Relaxed surfaces of Sc3InO6 (R-3)

Miller indices refer to the conventional cell with roughly a = 9.0 Å, c = 10.6 Å. A slab's termination, or an adsorbate's site, needn't be the most stable one. Unless it was free, the lattice is the bulk crystal's, which may come from another functional.

A (21-31) slab (12 In, 72 O and 36 Sc atoms), relaxed in r2SCAN with the first 42 atoms held:
120
Lattice="12.5271 0 0 -0.4531 13.8626 0 0 0 23.3827" pbc="T T F"
In 5.961 8.276 10.278
In 12.225 8.276 10.278
O -0.058 6.186 10.591
O 6.206 6.186 10.591
O 3.951 7.76 10.74
O 10.214 7.76 10.74
O 3.441 4.457 10.948
O 9.705 4.457 10.948
O 4.687 12.594 10.92
O 10.95 12.594 10.92
O 2.464 0.552 11.232
O 8.728 0.552 11.232
O 5.493 1.981 11.198
O 11.756 1.981 11.198
Sc 0.304 0.13 11.347
Sc 6.568 0.13 11.347
Sc 3.416 2.334 11.54
Sc 9.679 2.334 11.54
Sc 1.349 4.969 11.557
Sc 7.612 4.969 11.557
In 2.679 12.413 11.691
In 8.942 12.413 11.691
Sc 4.462 5.995 11.826
Sc 10.725 5.995 11.826
Sc 2.395 8.63 11.842
Sc 8.658 8.63 11.842
Sc 5.506 10.835 12.036
Sc 11.77 10.835 12.036
O 0.318 8.984 12.185
O 6.581 8.984 12.185
O 3.346 10.413 12.15
O 9.61 10.413 12.15
O 2.369 6.507 12.434
O 8.633 6.507 12.434
O 0.671 12.233 12.463
O 6.934 12.233 12.463
O 1.86 3.204 12.643
O 8.123 3.204 12.643
O 5.868 4.778 12.792
O 12.132 4.778 12.792
In 6.113 2.689 13.105
In 12.376 2.689 13.105
In 11.963 13.519 7.548
O 6.218 11.359 7.665
O -0.216 11.568 7.677
O 10.026 13.343 7.963
O 3.66 13.293 8.072
O 5.103 4.255 8.187
O 11.336 4.281 8.221
O 9.451 9.891 8.178
O 8.464 6.138 8.311
O 2.217 6.191 8.348
O 3.186 10.055 8.25
O 5.248 7.42 8.379
O 11.528 7.401 8.37
O 0.78 1.092 8.637
Sc 6.379 5.74 8.604
Sc 0.15 5.776 8.606
Sc 4.571 11.605 8.642
Sc 9.546 7.897 8.739
Sc 3.299 8.009 8.741
Sc 7.504 10.56 8.794
Sc 1.296 10.659 8.843
In 3.129 4.316 8.859
In 9.327 4.275 8.86
Sc 10.491 11.391 8.924
Sc 2.849 0.353 9.081
Sc 8.914 0.356 9.119
O 6.992 0.858 9.218
O 3.657 2.238 9.328
O 9.895 2.182 9.278
Sc 5.83 2.504 9.267
Sc 12.064 2.677 9.271
O 7.32 3.941 9.631
O 1.065 3.966 9.626
O 8.502 12.103 9.636
O 1.716 12.293 9.766
O 7.956 8.681 9.875
O 1.677 8.782 9.859
O 11.917 10.332 9.989
O 5.77 10.383 10.082
O 0.04 0.581 13.3
O 6.421 0.632 13.394
O 4.133 2.182 13.524
O 10.381 2.283 13.507
O 3.642 12.534 13.616
O 9.383 12.724 13.747
O 4.745 6.998 13.757
O 11.017 7.024 13.752
Sc 6.273 8.287 14.112
Sc -0.02 8.46 14.115
O 2.154 8.726 14.055
O 8.442 8.782 14.105
O 11.345 10.106 14.164
Sc 2.961 10.611 14.301
Sc 9.424 10.608 14.264
Sc 4.514 0.305 14.539
In 2.681 6.648 14.524
In 9.011 6.689 14.522
Sc 7.393 13.436 14.459
Sc 10.833 0.404 14.589
Sc 2.511 2.955 14.642
Sc 8.791 3.067 14.644
O 5.031 9.872 14.746
Sc 0.786 13.222 14.741
Sc 5.66 5.189 14.777
Sc 11.958 5.224 14.779
O 0.562 3.544 15.004
O 6.81 3.563 15.013
O 3.594 4.773 15.035
O 2.625 0.909 15.132
O 9.874 4.826 15.072
O 8.887 1.073 15.205
O 0.708 6.709 15.196
O 7.001 6.683 15.162
O 1.698 11.534 15.311
O 7.859 11.484 15.419
O 5.573 13.258 15.705
O 11.667 13.468 15.718
In 5.921 11.308 15.834

A (21-31) slab with OH added as an adsorbate (1 H, 12 In, 73 O and 36 Sc atoms, net moment 1 μB), relaxed in r2SCAN with the first 75 atoms held:
122
Lattice="12.5271 0 0 -0.4531 13.8626 0 0 0 23.3827" pbc="T T F"
In 11.963 13.519 6.298
O 6.218 11.359 6.415
O -0.216 11.568 6.427
O 10.026 13.343 6.713
O 3.66 13.293 6.822
O 5.103 4.255 6.937
O 9.451 9.891 6.928
O 11.336 4.281 6.971
O 3.186 10.055 7
O 8.464 6.138 7.061
O 2.217 6.191 7.098
O 5.248 7.42 7.129
O 11.528 7.401 7.12
O 0.78 1.092 7.387
Sc 6.379 5.74 7.354
Sc 0.15 5.776 7.356
Sc 4.571 11.605 7.392
Sc 9.546 7.897 7.489
Sc 3.299 8.009 7.491
Sc 7.504 10.56 7.544
In 3.129 4.316 7.609
In 9.327 4.275 7.61
Sc 1.296 10.659 7.593
Sc 10.491 11.391 7.674
Sc 2.849 0.353 7.831
Sc 8.914 0.356 7.869
O 6.992 0.858 7.968
O 9.895 2.182 8.028
Sc 5.83 2.504 8.017
Sc 12.064 2.677 8.021
O 3.657 2.238 8.078
O 7.32 3.941 8.381
O 1.065 3.966 8.376
O 8.502 12.103 8.386
O 1.716 12.293 8.516
O 7.956 8.681 8.625
O 1.677 8.782 8.609
O 11.917 10.332 8.739
O 5.77 10.383 8.832
In 5.961 8.276 9.028
In 12.225 8.276 9.028
O -0.058 6.186 9.341
O 6.206 6.186 9.341
O 3.951 7.76 9.49
O 10.214 7.76 9.49
O 3.441 4.457 9.698
O 9.705 4.457 9.698
O 4.687 12.594 9.67
O 10.95 12.594 9.67
O 5.493 1.981 9.948
O 11.756 1.981 9.948
O 2.464 0.552 9.982
O 8.728 0.552 9.982
Sc 0.304 0.13 10.097
Sc 6.568 0.13 10.097
Sc 3.416 2.334 10.29
Sc 9.679 2.334 10.29
Sc 1.349 4.969 10.307
Sc 7.612 4.969 10.307
In 2.679 12.413 10.441
In 8.942 12.413 10.441
Sc 4.462 5.995 10.576
Sc 10.725 5.995 10.576
Sc 2.395 8.63 10.592
Sc 8.658 8.63 10.592
Sc 5.506 10.835 10.786
Sc 11.77 10.835 10.786
O 0.318 8.984 10.935
O 6.581 8.984 10.935
O 3.346 10.413 10.9
O 9.61 10.413 10.9
O 2.369 6.507 11.184
O 8.633 6.507 11.184
O 0.671 12.233 11.213
O 6.934 12.233 11.213
O 1.874 3.202 11.393
O 8.132 3.205 11.387
O 5.871 4.794 11.512
O 12.14 4.795 11.504
In 6.151 2.689 11.931
In 12.421 2.698 11.943
O 0.038 0.598 12.045
O 6.358 0.607 12.127
O 4.152 2.216 12.298
O 10.409 2.283 12.279
O 4.743 7.026 12.511
O 11.015 7.027 12.503
O 3.288 12.576 12.528
O 9.375 12.696 12.514
Sc 6.295 8.357 12.802
O 2.175 8.765 12.839
O 8.457 8.779 12.837
Sc -0.042 8.461 12.854
O 5.249 10.116 12.944
O 11.337 10.102 12.946
Sc 9.39 10.608 13.029
Sc 3.156 10.5 13.105
Sc 7.315 13.373 13.217
Sc 4.5 0.338 13.325
Sc 10.781 0.395 13.328
In 2.695 6.67 13.278
In 8.998 6.687 13.273
Sc 2.555 3.027 13.404
Sc 8.813 3.067 13.396
Sc 0.784 13.378 13.404
Sc 5.682 5.246 13.508
Sc 11.96 5.264 13.506
O 0.595 3.608 13.769
O 6.841 3.605 13.772
O 3.619 4.814 13.803
O 9.892 4.831 13.815
O 2.609 1.005 13.925
O 8.847 1.056 13.917
O 0.715 6.741 13.934
O 7.006 6.715 13.914
O 1.747 11.644 14.037
O 7.774 11.441 14.185
O 5.528 13.246 14.388
O 11.7 13.517 14.435
In 5.823 11.245 14.658
O 4.017 10.411 15.212
H 3.468 10.916 15.823

A (21-31) slab (12 In, 72 O and 36 Sc atoms), relaxed in r2SCAN with the first 75 atoms held:
120
Lattice="12.5271 0 0 -0.4531 13.8626 0 0 0 23.3827" pbc="T T F"
In 11.963 13.519 6.298
O 6.218 11.359 6.415
O -0.216 11.568 6.427
O 10.026 13.343 6.713
O 3.66 13.293 6.822
O 5.103 4.255 6.937
O 9.451 9.891 6.928
O 11.336 4.281 6.971
O 3.186 10.055 7
O 8.464 6.138 7.061
O 2.217 6.191 7.098
O 5.248 7.42 7.129
O 11.528 7.401 7.12
O 0.78 1.092 7.387
Sc 6.379 5.74 7.354
Sc 0.15 5.776 7.356
Sc 4.571 11.605 7.392
Sc 9.546 7.897 7.489
Sc 3.299 8.009 7.491
Sc 7.504 10.56 7.544
In 3.129 4.316 7.609
In 9.327 4.275 7.61
Sc 1.296 10.659 7.593
Sc 10.491 11.391 7.674
Sc 2.849 0.353 7.831
Sc 8.914 0.356 7.869
O 6.992 0.858 7.968
O 9.895 2.182 8.028
Sc 5.83 2.504 8.017
Sc 12.064 2.677 8.021
O 3.657 2.238 8.078
O 7.32 3.941 8.381
O 1.065 3.966 8.376
O 8.502 12.103 8.386
O 1.716 12.293 8.516
O 7.956 8.681 8.625
O 1.677 8.782 8.609
O 11.917 10.332 8.739
O 5.77 10.383 8.832
In 5.961 8.276 9.028
In 12.225 8.276 9.028
O -0.058 6.186 9.341
O 6.206 6.186 9.341
O 3.951 7.76 9.49
O 10.214 7.76 9.49
O 3.441 4.457 9.698
O 9.705 4.457 9.698
O 4.687 12.594 9.67
O 10.95 12.594 9.67
O 5.493 1.981 9.948
O 11.756 1.981 9.948
O 2.464 0.552 9.982
O 8.728 0.552 9.982
Sc 0.304 0.13 10.097
Sc 6.568 0.13 10.097
Sc 3.416 2.334 10.29
Sc 9.679 2.334 10.29
Sc 1.349 4.969 10.307
Sc 7.612 4.969 10.307
In 2.679 12.413 10.441
In 8.942 12.413 10.441
Sc 4.462 5.995 10.576
Sc 10.725 5.995 10.576
Sc 2.395 8.63 10.592
Sc 8.658 8.63 10.592
Sc 5.506 10.835 10.786
Sc 11.77 10.835 10.786
O 0.318 8.984 10.935
O 6.581 8.984 10.935
O 3.346 10.413 10.9
O 9.61 10.413 10.9
O 2.369 6.507 11.184
O 8.633 6.507 11.184
O 0.671 12.233 11.213
O 6.934 12.233 11.213
O 1.883 3.197 11.396
O 8.137 3.214 11.387
O 5.87 4.789 11.51
O 12.144 4.786 11.503
In 6.159 2.691 11.929
In 12.435 2.675 11.941
O 0.048 0.573 12.061
O 6.428 0.629 12.154
O 4.164 2.198 12.293
O 10.414 2.301 12.272
O 3.643 12.538 12.366
O 4.753 7.008 12.507
O 11.025 7.031 12.5
O 9.384 12.724 12.499
O 2.158 8.733 12.805
Sc 6.28 8.301 12.861
Sc -0.013 8.472 12.865
O 8.447 8.788 12.855
O 11.348 10.115 12.916
Sc 9.427 10.611 13.013
Sc 2.965 10.619 13.05
Sc 7.399 13.435 13.213
Sc 4.518 0.304 13.291
Sc 10.834 0.402 13.338
In 2.689 6.659 13.271
In 9.018 6.699 13.27
Sc 2.558 2.973 13.4
Sc 8.831 3.084 13.394
Sc 5.673 5.218 13.507
Sc 11.972 5.251 13.502
O 5.037 9.885 13.489
Sc 0.79 13.227 13.5
O 0.605 3.587 13.769
O 6.848 3.605 13.774
O 3.617 4.792 13.788
O 9.897 4.842 13.82
O 2.631 0.921 13.881
O 8.89 1.083 13.946
O 0.716 6.726 13.944
O 7.01 6.701 13.912
O 1.705 11.54 14.066
O 7.863 11.489 14.176
O 5.574 13.262 14.462
O 11.669 13.481 14.476
In 5.924 11.313 14.59

A (21-31) slab (12 In, 72 O and 36 Sc atoms), relaxed in HSE06+D4 with the first 75 atoms held:
120
Lattice="12.5271 0 0 -0.4531 13.8626 0 0 0 23.3827" pbc="T T F"
In 11.963 13.519 6.298
O 6.218 11.359 6.415
O -0.216 11.568 6.427
O 10.026 13.343 6.713
O 3.66 13.293 6.822
O 5.103 4.255 6.937
O 9.451 9.891 6.928
O 11.336 4.281 6.971
O 3.186 10.055 7
O 8.464 6.138 7.061
O 2.217 6.191 7.098
O 5.248 7.42 7.129
O 11.528 7.401 7.12
O 0.78 1.092 7.387
Sc 6.379 5.74 7.354
Sc 0.15 5.776 7.356
Sc 4.571 11.605 7.392
Sc 9.546 7.897 7.489
Sc 3.299 8.009 7.491
Sc 7.504 10.56 7.544
In 3.129 4.316 7.609
In 9.327 4.275 7.61
Sc 1.296 10.659 7.593
Sc 10.491 11.391 7.674
Sc 2.849 0.353 7.831
Sc 8.914 0.356 7.869
O 6.992 0.858 7.968
O 9.895 2.182 8.028
Sc 5.83 2.504 8.017
Sc 12.064 2.677 8.021
O 3.657 2.238 8.078
O 7.32 3.941 8.381
O 1.065 3.966 8.376
O 8.502 12.103 8.386
O 1.716 12.293 8.516
O 7.956 8.681 8.625
O 1.677 8.782 8.609
O 11.917 10.332 8.739
O 5.77 10.383 8.832
In 5.961 8.276 9.028
In 12.225 8.276 9.028
O -0.058 6.186 9.341
O 6.206 6.186 9.341
O 3.951 7.76 9.49
O 10.214 7.76 9.49
O 3.441 4.457 9.698
O 9.705 4.457 9.698
O 4.687 12.594 9.67
O 10.95 12.594 9.67
O 5.493 1.981 9.948
O 11.756 1.981 9.948
O 2.464 0.552 9.982
O 8.728 0.552 9.982
Sc 0.304 0.13 10.097
Sc 6.568 0.13 10.097
Sc 3.416 2.334 10.29
Sc 9.679 2.334 10.29
Sc 1.349 4.969 10.307
Sc 7.612 4.969 10.307
In 2.679 12.413 10.441
In 8.942 12.413 10.441
Sc 4.462 5.995 10.576
Sc 10.725 5.995 10.576
Sc 2.395 8.63 10.592
Sc 8.658 8.63 10.592
Sc 5.506 10.835 10.786
Sc 11.77 10.835 10.786
O 0.318 8.984 10.935
O 6.581 8.984 10.935
O 3.346 10.413 10.9
O 9.61 10.413 10.9
O 2.369 6.507 11.184
O 8.633 6.507 11.184
O 0.671 12.233 11.213
O 6.934 12.233 11.213
O 1.882 3.194 11.376
O 8.137 3.214 11.368
O 5.871 4.786 11.489
O 12.146 4.784 11.482
In 6.162 2.692 11.903
In 12.435 2.678 11.917
O 0.047 0.583 12.04
O 6.431 0.637 12.13
O 4.171 2.206 12.274
O 10.419 2.309 12.252
O 3.67 12.525 12.346
O 4.759 7.001 12.486
O 11.028 7.023 12.481
O 9.388 12.728 12.479
Sc 6.281 8.291 12.836
Sc -0.018 8.465 12.843
O 2.161 8.733 12.789
O 8.45 8.784 12.834
O 11.341 10.101 12.894
Sc 2.958 10.618 13.02
Sc 9.425 10.61 12.988
Sc 4.522 0.304 13.247
In 2.687 6.657 13.248
In 9.017 6.695 13.246
Sc 7.404 13.441 13.174
Sc 10.833 0.407 13.302
Sc 2.559 2.973 13.361
Sc 8.832 3.086 13.357
Sc 5.675 5.216 13.47
Sc 11.974 5.25 13.466
O 5.038 9.877 13.456
Sc 0.782 13.231 13.468
O 0.611 3.59 13.731
O 6.852 3.609 13.736
O 3.619 4.795 13.748
O 2.636 0.92 13.825
O 9.9 4.845 13.78
O 8.891 1.089 13.894
O 0.716 6.722 13.904
O 7.011 6.694 13.873
O 1.708 11.556 14.021
O 7.852 11.48 14.124
O 5.575 13.264 14.42
O 11.663 13.49 14.433
In 5.919 11.325 14.506

A (21-31) slab with OH added as an adsorbate (1 H, 12 In, 73 O and 36 Sc atoms, net moment 1 μB), relaxed in HSE06+D4 with the first 75 atoms held:
122
Lattice="12.5271 0 0 -0.4531 13.8626 0 0 0 23.3827" pbc="T T F"
In 11.963 13.519 6.298
O 6.218 11.359 6.415
O -0.216 11.568 6.427
O 10.026 13.343 6.713
O 3.66 13.293 6.822
O 5.103 4.255 6.937
O 9.451 9.891 6.928
O 11.336 4.281 6.971
O 3.186 10.055 7
O 8.464 6.138 7.061
O 2.217 6.191 7.098
O 5.248 7.42 7.129
O 11.528 7.401 7.12
O 0.78 1.092 7.387
Sc 6.379 5.74 7.354
Sc 0.15 5.776 7.356
Sc 4.571 11.605 7.392
Sc 9.546 7.897 7.489
Sc 3.299 8.009 7.491
Sc 7.504 10.56 7.544
In 3.129 4.316 7.609
In 9.327 4.275 7.61
Sc 1.296 10.659 7.593
Sc 10.491 11.391 7.674
Sc 2.849 0.353 7.831
Sc 8.914 0.356 7.869
O 6.992 0.858 7.968
O 9.895 2.182 8.028
Sc 5.83 2.504 8.017
Sc 12.064 2.677 8.021
O 3.657 2.238 8.078
O 7.32 3.941 8.381
O 1.065 3.966 8.376
O 8.502 12.103 8.386
O 1.716 12.293 8.516
O 7.956 8.681 8.625
O 1.677 8.782 8.609
O 11.917 10.332 8.739
O 5.77 10.383 8.832
In 5.961 8.276 9.028
In 12.225 8.276 9.028
O -0.058 6.186 9.341
O 6.206 6.186 9.341
O 3.951 7.76 9.49
O 10.214 7.76 9.49
O 3.441 4.457 9.698
O 9.705 4.457 9.698
O 4.687 12.594 9.67
O 10.95 12.594 9.67
O 5.493 1.981 9.948
O 11.756 1.981 9.948
O 2.464 0.552 9.982
O 8.728 0.552 9.982
Sc 0.304 0.13 10.097
Sc 6.568 0.13 10.097
Sc 3.416 2.334 10.29
Sc 9.679 2.334 10.29
Sc 1.349 4.969 10.307
Sc 7.612 4.969 10.307
In 2.679 12.413 10.441
In 8.942 12.413 10.441
Sc 4.462 5.995 10.576
Sc 10.725 5.995 10.576
Sc 2.395 8.63 10.592
Sc 8.658 8.63 10.592
Sc 5.506 10.835 10.786
Sc 11.77 10.835 10.786
O 0.318 8.984 10.935
O 6.581 8.984 10.935
O 3.346 10.413 10.9
O 9.61 10.413 10.9
O 2.369 6.507 11.184
O 8.633 6.507 11.184
O 0.671 12.233 11.213
O 6.934 12.233 11.213
O 1.872 3.199 11.372
O 8.132 3.204 11.367
O 5.871 4.791 11.491
O 12.14 4.793 11.484
In 6.152 2.691 11.906
In 12.42 2.702 11.919
O 0.037 0.609 12.024
O 6.36 0.616 12.103
O 4.156 2.222 12.278
O 10.413 2.291 12.259
O 4.749 7.02 12.492
O 11.018 7.021 12.484
O 3.298 12.567 12.51
O 9.379 12.695 12.495
Sc 6.297 8.347 12.78
Sc -0.046 8.456 12.833
O 2.182 8.764 12.818
O 8.46 8.776 12.818
O 5.243 10.102 12.917
O 11.332 10.093 12.923
Sc 9.388 10.607 13.003
Sc 3.159 10.5 13.068
In 8.998 6.684 13.249
Sc 7.316 13.377 13.18
Sc 4.499 0.333 13.277
Sc 10.778 0.4 13.292
In 2.694 6.668 13.254
Sc 2.555 3.025 13.365
Sc 8.812 3.068 13.36
Sc 0.771 13.385 13.365
Sc 5.684 5.244 13.471
Sc 11.962 5.265 13.471
O 0.6 3.614 13.731
O 6.845 3.61 13.733
O 3.62 4.815 13.759
O 9.895 4.833 13.773
O 2.604 1.002 13.866
O 8.848 1.061 13.866
O 0.717 6.739 13.894
O 7.008 6.709 13.875
O 1.732 11.636 14.004
O 7.765 11.439 14.14
O 5.53 13.25 14.336
O 11.693 13.522 14.388
In 5.82 11.258 14.595
O 4.026 10.439 15.179
H 3.476 10.947 15.779
